Relaxed crystal structures

Ti5Te4 (I4/m), relaxed in r2SCAN+rVV10:
{"group": "I4/m", "cell": {"a": 10.232, "c": 3.857}, "sites": [["Ti", "2a", 0, 0, 0], ["Ti", "8h", 0.317, 0.3882, 0], ["Te", "8h", 0.0649, 0.2753, 0]]}

Ti5Te4 (I4/m), no spin, relaxed in r2SCAN+rVV10:
{"group": "I4/m", "cell": {"a": 10.141, "c": 3.731}, "sites": [["Ti", "2a", 0, 0, 0], ["Ti", "8h", 0.3135, 0.3774, 0], ["Te", "8h", 0.0585, 0.2792, 0]]}

PbTb5Te4 (I4/m), relaxed in r2SCAN+rVV10:
{"group": "I4/m", "cell": {"a": 9.761, "c": 6.16}, "sites": [["Pb", "2a", 0, 0, 0], ["Tb", "2b", 0, 0, 0.5], ["Tb", "8h", 0.1, 0.294, 0], ["Te", "8h", 0.1979, 0.5979, 0]]}

Ca3YTe4 (R-3m), relaxed in r2SCAN+rVV10:
{"group": "R-3m", "cell": {"a": 4.425, "c": 43.769}, "sites": [["Y", "3a", 0, 0, 0], ["Ca", "3b", 0, 0, 0.5], ["Ca", "6c", 0, 0, 0.2506], ["Te", "6c", 0, 0, 0.1244], ["Te", "6c", 0, 0, 0.3738]]}
